Relaxed structures from a DFT study of an ordered monolayer of the phosphonic acid C12H27O3P (R-PO(OH)2 → RPO3H* + H*, R = dodecyl, H* on a surface anion) on bare monoclinic HfO2(001)

They can include metastable forms, forms that only their symmetry keeps from distorting, and reference structures, such as a clean host or a free molecule. Many lattices were held, and may come from another functional. Learned potentials proposed many of the starting structures, and made any amorphous part.

A slab (12 C, 27 H, 8 Hf, 19 O and 1 P atoms), relaxed in rev-vdW-DF2 with the first 6 atoms held:
67
Lattice="5.0895 0 0 0 5.1842 0 0 0 48" pbc="T T F"
O 4.043 3.686 1
O 1.29 1.035 1.263
Hf 2.806 4.949 1.895
Hf 0.106 2.399 2.099
O 1.55 3.67 2.667
O 3.633 1.3 2.998
O 3.936 3.965 3.574
O 0.867 1.605 4.002
Hf 2.476 2.81 4.464
Hf 4.748 0.221 4.829
O 1.246 4.182 5.285
O 3.178 1.302 5.748
O 3.604 3.846 6.156
O 0.431 0.963 6.687
Hf 2.074 4.956 7.103
Hf 4.306 2.372 7.474
O 0.852 3.549 7.921
O 2.753 1.309 8.383
O 3.189 3.951 8.788
O 5.077 1.593 9.323
Hf 1.654 2.739 9.727
Hf 3.944 0.169 10.155
O 0.5 4.201 10.588
H 1.433 0.257 10.863
O 2.13 0.993 10.87
O 3.05 3.41 11.349
O 4.425 1.275 11.957
H 0.328 3.922 12.159
P 3.811 2.588 12.461
O 4.958 3.537 12.991
H 1.858 1.812 13.539
C 2.766 2.331 13.895
H 1.989 4.353 13.89
H 3.308 1.63 14.558
C 2.417 3.64 14.616
H 3.341 4.106 15
H 0.584 2.803 15.402
H 0.359 0.098 15.464
C 1.421 3.431 15.758
C 0.864 4.749 16.295
H 1.697 0.221 16.615
H 1.905 2.865 16.578
H 3.868 1.214 17.132
H 4.157 3.888 17.147
C 4.976 4.567 17.456
C 4.381 0.695 17.967
H 0.109 1.372 18.283
H 0.401 4.051 18.291
H 2.303 2.347 18.831
H 2.578 5.021 18.807
C 3.401 0.505 19.126
C 2.818 1.815 19.655
H 3.643 2.483 19.972
H 3.914 5.157 19.952
H 1.018 0.954 20.496
H 0.762 3.471 20.531
C 1.844 1.619 20.818
C 1.265 2.926 21.356
H 2.357 1.082 21.64
H 2.089 3.584 21.69
H 4.537 2.079 22.166
H 4.293 4.611 22.241
C 0.276 2.729 22.505
C 4.802 4.045 23.039
H 0.776 2.18 23.324
H 0.515 4.689 23.434
H 4.073 3.879 23.849

A slab (12 C, 27 H, 8 Hf, 19 O and 1 P atoms), relaxed in rev-vdW-DF2 with the first 6 atoms held:
67
Lattice="5.0895 0 0 0 5.1842 0 0 0 48" pbc="T T F"
O 4.043 3.686 1
O 1.29 1.035 1.263
Hf 2.806 4.949 1.895
Hf 0.106 2.399 2.099
O 1.55 3.67 2.667
O 3.633 1.3 2.998
O 3.934 3.964 3.576
O 0.871 1.6 3.996
Hf 2.473 2.811 4.466
Hf 4.748 0.223 4.826
O 1.238 4.175 5.297
O 3.182 1.303 5.742
O 3.599 3.85 6.162
O 0.439 0.979 6.675
Hf 2.071 4.963 7.109
Hf 4.307 2.374 7.471
O 0.835 3.576 7.952
O 2.749 1.329 8.365
O 3.186 3.955 8.797
O 0.004 1.564 9.309
Hf 1.653 2.731 9.732
Hf 3.982 0.139 10.162
O 0.5 4.162 10.653
H 1.466 0.224 10.886
O 2.162 0.96 10.854
O 3.048 3.401 11.344
O 4.479 1.304 11.946
H 0.267 3.922 12.372
P 3.758 2.555 12.464
O 4.818 3.532 13.137
H 1.715 1.722 13.171
C 2.566 2.145 13.733
H 2.208 3.086 14.184
H 3.626 0.339 14.324
H 1.184 0.021 14.724
C 3.027 1.138 14.795
C 1.808 0.525 15.489
H 3.685 1.633 15.534
H 1.172 1.332 15.901
H 2.841 3.945 16.22
H 0.363 3.518 16.332
C 2.14 4.715 16.599
C 0.886 4.042 17.157
H 2.68 0.049 17.416
H 0.182 4.821 17.507
H 4.466 1.868 17.993
H 1.865 2.28 17.957
C 1.156 3.06 18.296
C 4.972 2.4 18.825
H 1.666 3.589 19.124
H 4.263 3.185 19.151
H 3.422 0.252 19.661
H 0.826 0.633 19.651
C 0.122 1.424 19.976
C 3.924 0.784 20.493
H 3.222 1.58 20.805
H 0.628 1.953 20.808
H 2.312 3.884 21.341
H 4.817 4.183 21.337
C 4.136 4.996 21.654
C 2.832 4.393 22.175
H 2.158 0.025 22.496
H 4.656 0.333 22.482
H 3.688 2.574 23.024
C 3.037 3.411 23.327
H 2.081 2.985 23.672
H 3.513 3.905 24.189

A slab (12 C, 27 H, 8 Hf, 19 O and 1 P atoms), relaxed in rev-vdW-DF2 with the first 6 atoms held:
67
Lattice="5.0895 0 0 0 5.1842 0 0 0 48" pbc="T T F"
O 4.043 3.686 1
O 1.29 1.035 1.263
Hf 2.806 4.949 1.895
Hf 0.106 2.399 2.099
O 1.55 3.67 2.667
O 3.633 1.3 2.998
O 3.936 3.965 3.574
O 0.869 1.602 4
Hf 2.476 2.809 4.464
Hf 4.748 0.221 4.828
O 1.244 4.179 5.288
O 3.178 1.3 5.747
O 3.602 3.844 6.156
O 0.433 0.966 6.682
Hf 2.072 4.956 7.104
Hf 4.305 2.371 7.473
O 0.844 3.556 7.93
O 2.752 1.313 8.38
O 3.186 3.951 8.788
O 5.082 1.581 9.317
Hf 1.653 2.734 9.729
Hf 3.952 0.16 10.155
O 0.497 4.187 10.608
H 1.441 0.245 10.874
O 2.139 0.98 10.871
O 3.049 3.395 11.335
O 4.448 1.284 11.952
H 0.296 3.926 12.199
P 3.793 2.576 12.459
O 4.911 3.548 13.024
H 2.069 1.423 13.617
C 2.697 2.299 13.859
H 2.021 3.169 13.889
H 4.745 0.523 14.582
C 3.43 2.148 15.201
H 4.171 2.958 15.295
C 4.116 0.804 15.446
H 3.347 0.01 15.533
H 2.691 2.318 16.005
H 1.046 4.262 16.31
H 0.688 1.596 16.567
C 4.966 0.858 16.717
C 0.482 4.71 17.154
H 4.758 3.996 17.392
H 4.353 1.259 17.55
H 2.249 0.333 18.108
H 2.483 3.001 18.083
C 1.402 4.853 18.368
C 1.942 3.524 18.896
H 0.853 0.186 19.179
H 1.095 2.865 19.168
H 3.96 1.835 19.758
H 3.718 4.343 19.825
C 2.878 3.674 20.096
C 3.43 2.338 20.592
H 2.589 1.67 20.858
H 2.342 4.182 20.923
H 0.331 0.603 21.407
H 0.139 3.117 21.517
C 4.38 2.457 21.784
C 4.918 1.105 22.255
H 4.068 0.452 22.529
H 3.861 2.959 22.624
H 1.663 1.845 23.177
C 0.796 1.213 23.433
H 1.178 0.225 23.736
H 0.304 1.666 24.31

A slab (12 C, 27 H, 8 Hf, 19 O and 1 P atoms), relaxed in rev-vdW-DF2 with the first 6 atoms held:
67
Lattice="5.0895 0 0 0 5.1842 0 0 0 48" pbc="T T F"
O 4.043 3.686 1
O 1.29 1.035 1.263
Hf 2.806 4.949 1.895
Hf 0.106 2.399 2.099
O 1.55 3.67 2.667
O 3.633 1.3 2.998
O 3.943 3.972 3.563
O 0.847 1.627 4.034
Hf 2.492 2.801 4.454
Hf 4.745 0.21 4.839
O 1.284 4.218 5.241
O 3.166 1.289 5.75
O 3.631 3.816 6.126
O 0.377 0.873 6.768
Hf 2.083 4.931 7.074
Hf 4.323 2.389 7.488
O 0.938 3.428 7.809
O 2.753 1.284 8.389
O 3.224 3.958 8.729
O 4.993 1.789 9.492
Hf 1.694 2.731 9.741
Hf 3.801 0.254 10.068
O 0.582 4.411 10.344
H 1.16 5.095 10.805
O 2.283 1.217 10.92
O 2.956 3.749 11.288
O 4.379 0.168 12.466
P 3.666 4.013 12.645
H 4.426 1.885 12.775
O 4.708 2.843 12.91
H 1.497 0.681 13.569
H 1.692 3.33 13.751
C 2.519 4.006 14.032
C 1.984 0.202 14.435
H 2.83 0.85 14.73
H 3.05 3.537 14.88
H 5.082 1.967 15.291
H 0.146 4.631 15.287
C 0.999 0.078 15.6
C 0.477 1.417 16.119
H 1.33 2.046 16.443
H 1.484 4.714 16.433
H 3.734 0.624 16.96
H 3.55 3.142 16.995
C 4.584 1.26 17.28
C 4.048 2.587 17.816
H 5.075 0.706 18.105
H 4.894 3.225 18.136
H 2.221 1.781 18.656
H 2.019 4.294 18.693
C 3.067 2.421 18.977
C 2.527 3.746 19.513
H 3.565 1.868 19.798
H 3.373 4.389 19.822
H 0.527 0.278 20.405
H 0.709 2.94 20.371
C 1.558 3.579 20.683
C 1.026 4.905 21.224
H 1.875 0.354 21.544
H 2.063 3.027 21.501
H 4.112 1.469 22.135
H 4.286 4.118 22.069
C 0.05 4.744 22.391
C 4.627 0.897 22.925
H 0.546 4.184 23.205
H 0.369 1.522 23.29
H 3.918 0.761 23.757

A slab (24 C, 54 H, 24 Hf, 54 O and 2 P atoms), relaxed in rev-vdW-DF2 with the first 18 atoms held:
158
Lattice="-10.179 5.1842 0 -5.0895 -5.1842 0 0 0 48" pbc="T T F"
O -11.226 -1.498 1
O -6.136 -1.498 1
O -11.226 3.686 1
O -13.978 1.035 1.263
O -8.889 1.035 1.263
O -3.799 1.035 1.263
Hf -12.462 -0.235 1.895
Hf -7.373 -0.235 1.895
Hf -2.283 -0.235 1.895
Hf -4.983 -2.785 2.099
Hf -10.072 2.399 2.099
Hf -4.983 2.399 2.099
O -8.629 -1.515 2.667
O -3.539 -1.515 2.667
O -8.629 3.67 2.667
O -6.546 -3.885 2.998
O -11.635 1.299 2.998
O -6.546 1.299 2.998
O -11.34 -1.214 3.573
O -6.234 -1.221 3.553
O -11.332 3.967 3.584
O -4.218 -3.586 4.006
O -9.322 1.614 4.008
O -4.214 1.596 3.994
Hf -7.69 -2.384 4.44
Hf -2.604 -2.384 4.477
Hf -7.706 2.811 4.467
Hf -5.411 -4.977 4.843
Hf -10.543 0.231 4.827
Hf -5.423 0.212 4.818
O -8.937 -0.995 5.238
O -3.832 -1.01 5.286
O -8.926 4.177 5.312
O -6.994 -3.896 5.75
O -7.002 1.289 5.74
O -12.106 1.29 5.77
O -6.569 -1.361 6.097
O -1.468 -1.359 6.181
O -11.667 -1.35 6.151
O -4.636 -4.209 6.703
O -9.76 0.967 6.689
O -4.652 0.96 6.669
Hf -8.128 -0.25 7.034
Hf -13.167 -0.218 7.137
Hf -2.987 -0.21 7.082
Hf -5.875 -2.808 7.455
Hf -5.89 2.355 7.463
Hf -10.9 2.387 7.559
O -9.351 -1.661 7.849
O -4.269 -1.566 7.933
O -9.3 3.584 7.969
O -7.39 -3.885 8.384
O -7.461 1.268 8.375
O -12.518 1.333 8.474
O -7.036 -1.26 8.636
O -12.018 -1.246 8.785
O -1.886 -1.191 8.799
O -5.086 -3.539 9.35
O -5.122 1.561 9.32
O -10.107 1.625 9.383
Hf -3.418 -2.382 9.646
Hf -8.568 -2.436 9.676
Hf -8.406 2.74 9.822
Hf -6.397 0.139 9.985
Hf -11.171 0.084 10.24
Hf -1.19 0.268 10.206
O -9.651 -1.034 10.554
O -4.602 -0.887 10.623
O -9.676 4.27 10.638
H -3.712 0.303 10.807
O -3.024 1.05 10.85
O -7.559 1.306 10.985
O -7.058 -1.752 11.121
O -13.106 1.354 11.162
H -14.212 -0.49 11.335
O -2.049 -1.603 11.37
O -12.368 -1.281 11.391
H -4.759 -1.153 11.667
H -6.85 3.221 11.941
O -5.876 -3.873 12.006
O -10.805 1.409 11.97
P -12.117 2.189 12.086
P -6.423 -2.471 12.405
O -5.286 -1.57 12.894
H -8.565 -3.164 13.102
H -8.37 -0.527 13.06
C -7.783 -2.559 13.591
H -1.107 -0.421 13.755
C -12.617 2.263 13.802
H -3.377 -2.347 13.868
C -8.288 -1.15 13.969
H -12.845 1.21 14.057
H -7.412 1.479 14.069
H -9.316 -1.237 14.365
H -10.53 2.407 14.418
H -7.449 -3.118 14.48
H -6.33 -0.688 14.748
C -11.51 2.82 14.721
C -1.271 -0.837 14.765
H -5.192 -3.488 14.952
C -7.38 -0.469 15
H -2.256 -0.453 15.097
C -7.531 1.049 15.083
H -11.501 -1.527 15.213
H -9.366 4.567 15.312
H -8.55 1.325 15.416
H -5.481 1.366 15.671
H -11.697 2.442 15.74
C -10.359 4.857 15.712
C -5.315 -3.999 15.924
H -4.205 -1.478 16.04
H -7.556 -0.915 15.999
C -6.491 1.648 16.03
C -6.552 3.164 16.197
H -6.319 -3.717 16.296
H -10.374 0.487 16.407
H -7.559 3.463 16.546
H -13.437 1.415 16.562
H -10.454 4.349 16.691
H -9.588 -1.851 16.846
C -4.267 -3.464 16.899
C -4.328 -1.942 17.039
H -6.595 1.174 17.026
H -3.322 0.63 17.149
C -10.588 -1.517 17.184
H -5.342 -1.65 17.375
C -10.574 -0.004 17.379
H -9.335 2.465 17.636
H -2.276 -1.614 17.654
H -11.579 0.337 17.695
H -4.407 -3.933 17.892
C -3.296 -1.357 18.001
H -8.535 0.116 18.092
C -3.415 0.159 18.148
H -7.442 -2.461 18.168
H -10.751 -2.008 18.163
C -9.541 0.458 18.406
H -4.434 0.412 18.503
C -9.52 1.971 18.609
H -13.328 -0.727 18.823
H -1.365 0.489 18.76
H -10.521 2.312 18.939
H -3.405 -1.833 18.996
C -2.383 0.772 19.093
C -7.569 -2.888 19.182
H -7.473 2.085 19.289
H -9.743 -0.041 19.374
H -8.59 -2.607 19.499
C -8.469 2.44 19.616
H -5.518 -2.537 19.837
C -8.444 3.959 19.784
C -6.546 -2.269 20.132
H -6.616 -1.169 20.143
H -2.504 0.336 20.104
H -9.415 4.333 20.149
H -12.759 -0.905 20.499
H -8.659 1.957 20.592
H -6.698 -2.625 21.164

A slab (24 C, 54 H, 24 Hf, 54 O and 2 P atoms), relaxed in rev-vdW-DF2 with the first 18 atoms held:
158
Lattice="-10.179 5.1842 0 -5.0895 -5.1842 0 0 0 48" pbc="T T F"
O -11.226 -1.498 1
O -6.136 -1.498 1
O -11.226 3.686 1
O -13.978 1.035 1.263
O -8.889 1.035 1.263
O -3.799 1.035 1.263
Hf -12.462 -0.235 1.895
Hf -7.373 -0.235 1.895
Hf -2.283 -0.235 1.895
Hf -4.983 -2.785 2.099
Hf -10.072 2.399 2.099
Hf -4.983 2.399 2.099
O -8.629 -1.515 2.667
O -3.539 -1.515 2.667
O -8.629 3.67 2.667
O -6.546 -3.885 2.998
O -11.635 1.299 2.998
O -6.546 1.299 2.998
O -11.318 -1.204 3.546
O -6.243 -1.232 3.578
O -11.323 3.967 3.559
O -4.209 -3.588 3.983
O -9.326 1.639 4.028
O -4.257 1.631 4.07
Hf -2.598 -2.381 4.443
Hf -7.681 2.808 4.445
Hf -7.708 -2.369 4.493
Hf -5.421 -4.963 4.821
Hf -10.511 0.218 4.813
Hf -5.449 0.181 4.86
O -8.876 -0.905 5.242
O -3.819 -1.008 5.268
O -8.909 4.182 5.277
O -12.065 1.313 5.723
O -7.005 -3.899 5.779
O -7.012 1.312 5.763
O -11.618 -1.342 6.083
O -1.448 -1.333 6.129
O -6.575 -1.362 6.17
O -4.61 -4.194 6.633
O -4.762 0.766 6.778
O -9.797 0.889 6.805
Hf -13.106 -0.146 7.032
Hf -3.019 -0.258 7.097
Hf -8.181 -0.319 7.177
Hf -5.897 2.335 7.401
Hf -5.849 -2.84 7.485
Hf -10.859 2.482 7.486
O -9.119 -2.054 7.588
O -4.17 -1.711 7.914
O -9.255 3.691 7.943
O -12.364 1.332 8.387
O -7.438 1.26 8.406
O -7.4 -3.967 8.482
O -11.958 -1.193 8.627
O -1.829 -1.27 8.71
O -6.848 -1.354 8.797
O -4.926 -3.675 9.252
O -5.236 1.764 9.384
O -9.206 -0.574 9.544
O -10.119 1.959 9.474
Hf -8.583 -2.469 9.656
Hf -3.421 -2.411 9.788
Hf -8.401 3.005 9.793
Hf -11.057 0.257 9.872
Hf -1 0.04 10.018
Hf -6.422 0.23 9.978
O -4.4 -0.524 10.265
O -9.513 4.371 10.691
O -12.603 1.257 10.945
O -7.035 -3.474 11.032
O -11.774 -1.429 11.149
O -7.799 1.37 11.072
H -4.094 -0.405 11.192
O -2.161 -1.246 11.28
H -13.245 0.689 11.425
H -8.543 0.83 11.469
O -6.693 -1.069 11.646
O -4.685 -2.724 11.729
O -9.436 -2.35 11.701
H -11.91 3.287 11.867
P -6.174 -2.494 11.964
O -10.12 0.139 11.952
P -10.529 -1.347 12.121
H -1.541 0.172 12.981
H -6.72 1.553 13.152
C -6.624 -2.953 13.642
H -7.699 -2.712 13.72
C -11.082 -1.696 13.8
C -6.388 -4.452 13.897
H -12.01 -1.107 13.927
H -2.507 -1.744 14.032
C -6.246 1.995 14.045
H -5.319 -4.637 14.104
H -5.274 1.479 14.166
H -6.079 -2.31 14.354
H -10.34 -1.278 14.504
H -7.699 -0.228 14.484
H -3.215 0.496 14.86
C -2.166 -1.378 15.019
C -2.173 0.152 15.01
H -13.593 1.32 15.111
H -8.13 2.184 15.089
H -11.309 3.434 15.148
C -7.144 1.704 15.249
C -7.332 0.199 15.437
H -6.34 -0.264 15.615
H -8.695 -2.168 15.767
H -4.096 -1.587 15.961
H -1.862 0.542 15.998
C -3.065 -1.971 16.101
C -13.279 1.685 16.109
H -6.723 2.155 16.169
H -12.255 1.291 16.268
H -9.525 4.391 16.276
H -9.284 0.218 16.377
C -8.277 -0.203 16.569
C -8.377 -1.721 16.728
H -7.366 -2.132 16.924
H -5.055 -3.654 17.014
H -4.653 1.062 16.96
H -2.742 -1.607 17.095
C -4.034 -4.051 17.184
C -14.271 -0.391 17.25
H -13.25 -0.795 17.401
H -7.937 0.248 17.521
H -10.496 2.355 17.477
H -10.34 -1.774 17.637
C -9.329 -2.185 17.827
C -4.321 1.477 17.931
H -5.624 -0.949 18.126
H -3.305 1.067 18.099
H -3.724 -3.658 18.171
H -0.936 -0.486 18.216
C -10.097 4.287 18.365
C -10.176 2.764 18.454
H -9.163 2.354 18.637
H -11.525 0.317 18.656
H -9.01 -1.765 18.8
H -6.267 1.384 18.875
C -5.248 0.977 19.037
C -5.314 -0.548 19.112
H -6.617 -3.021 19.269
H -4.297 -0.948 19.292
H -9.746 4.693 19.334
H -12.135 2.685 19.36
C -11.127 2.269 19.545
C -11.203 0.744 19.62
H -10.218 0.311 19.858
H -7.276 -0.674 20.005
H -4.911 1.381 20.011
C -6.311 -2.602 20.241
C -6.262 -1.075 20.189
H -11.914 0.406 20.391
H -5.319 -3.021 20.48
H -10.805 2.676 20.521
H -7.02 -2.963 21.002
H -5.953 -0.677 21.173
